Relaxed structures: Si0.6875Ge0.21875Sn0.09375/Si0.25Ge0.75 on Si0.25Ge0.75(001)

Each layer is strained to the substrate's lattice, and an alloy is one quasirandom cell.

Bulk Si0.6875Ge0.21875Sn0.09375, strained in its (001) plane (7 Ge, 22 Si and 3 Sn atoms), relaxed in r2SCAN+rVV10:
32
Lattice="7.9139 0 0 0 7.9139 0 0 0 11.1222" pbc="T T T"
Si 0.047 0.012 0.636
Si 0.045 3.942 0.643
Si 3.915 0.132 0.741
Si 3.918 3.824 0.748
Ge 5.947 0.121 1.972
Ge 5.963 3.828 2.017
Si 1.961 3.961 2.087
Si 1.977 7.909 2.053
Ge 1.944 1.955 3.436
Si 1.999 5.961 3.435
Si 5.961 1.945 3.478
Sn 5.916 5.957 3.487
Si 7.897 1.858 4.783
Ge 3.963 1.949 4.869
Si 3.824 5.962 4.948
Si 0.136 6.061 4.859
Si 0.048 0.037 6.244
Sn 0.036 3.925 6.234
Ge 3.905 3.968 6.307
Si 3.91 7.903 6.297
Ge 5.958 0.01 7.63
Si 1.958 0.039 7.651
Si 2.033 3.928 7.772
Ge 5.873 3.947 7.751
Si 1.877 5.959 8.969
Si 6.04 5.957 9.023
Si 1.989 1.961 9.064
Si 5.924 1.958 9.111
Si 0.033 1.975 10.408
Si 3.923 1.961 10.431
Si 0.015 5.938 10.419
Sn 3.947 5.951 10.454

A superlattice of the two layers (49 Ge, 43 Si and 4 Sn atoms), relaxed in r2SCAN:
96
Lattice="7.9139 0 0 0 7.9139 0 0 0 33.4401" pbc="T T T"
Si 3.917 0.031 0.646
Si 0.041 0.006 0.711
Si 0.039 3.944 0.731
Si 3.923 3.918 0.71
Ge 5.906 0.105 1.969
Ge 5.934 3.838 2.04
Si 2.011 7.879 2.042
Si 1.987 3.988 2.098
Ge 1.985 1.949 3.409
Si 5.93 1.937 3.471
Si 2.012 5.964 3.461
Sn 5.913 5.96 3.512
Si 7.906 1.852 4.739
Ge 3.964 1.946 4.889
Si 0.141 6.062 4.868
Si 3.828 5.962 4.974
Si 0.051 0.047 6.232
Sn 0.04 3.91 6.224
Ge 3.907 3.966 6.322
Si 3.911 7.903 6.31
Si 1.956 0.041 7.647
Ge 5.963 0.014 7.627
Si 2.033 3.924 7.778
Ge 5.879 3.942 7.756
Si 1.878 5.964 8.964
Si 6.041 5.963 9.021
Si 1.992 1.953 9.065
Si 5.923 1.951 9.115
Si 3.922 1.947 10.44
Si 0.035 1.971 10.399
Si 0.018 5.944 10.409
Sn 3.946 5.968 10.461
Si 0.048 3.943 11.735
Si 0.049 0.015 11.751
Si 3.913 0.137 11.91
Si 3.912 3.823 11.851
Ge 5.977 0.128 13.117
Ge 5.967 3.83 13.093
Si 1.943 0.002 13.205
Si 1.952 3.957 13.181
Si 1.967 5.933 14.546
Ge 1.912 1.984 14.574
Si 5.996 1.985 14.59
Sn 5.936 5.931 14.589
Ge 3.98 1.982 15.92
Si 7.888 1.983 15.983
Si 0.125 5.937 16.013
Si 3.821 5.935 15.996
Ge 0.017 0.012 17.366
Ge 0.02 3.951 17.355
Ge 3.932 3.97 17.357
Ge 3.934 7.904 17.358
Ge 1.98 0.036 18.807
Ge 1.973 3.924 18.799
Ge 5.936 3.999 18.767
Ge 5.929 7.878 18.786
Ge 5.911 1.993 20.183
Ge 1.97 5.932 20.172
Si 5.939 5.927 20.184
Ge 1.998 1.985 20.259
Si 3.973 2.012 21.604
Ge 7.893 1.985 21.639
Ge 3.977 5.904 21.562
Ge 7.889 5.93 21.591
Ge 3.97 0.018 22.939
Si 3.943 3.944 22.964
Si 0.011 3.973 22.996
Si 7.9 7.899 22.973
Si 1.985 3.962 24.31
Ge 5.926 3.988 24.344
Ge 1.959 7.909 24.33
Ge 5.954 7.883 24.366
Ge 1.974 2.01 25.719
Ge 5.939 1.983 25.742
Ge 2.006 5.904 25.735
Si 5.909 5.931 25.756
Ge 3.958 1.981 27.148
Si 3.985 5.932 27.113
Ge 7.885 5.926 27.121
Ge 7.913 1.988 27.158
Ge 3.975 3.997 28.53
Ge 3.967 7.873 28.527
Ge 7.898 3.967 28.568
Ge 7.906 7.904 28.557
Ge 1.988 3.977 29.938
Ge 1.989 7.892 29.949
Ge 5.928 3.98 30.004
Ge 5.928 7.888 29.999
Ge 2.012 1.985 31.331
Ge 5.908 1.98 31.421
Ge 1.978 5.926 31.387
Si 5.938 5.931 31.391
Ge 0.047 1.98 32.78
Si 3.916 1.988 32.771
Ge 3.985 5.919 32.784
Ge 7.888 5.928 32.798
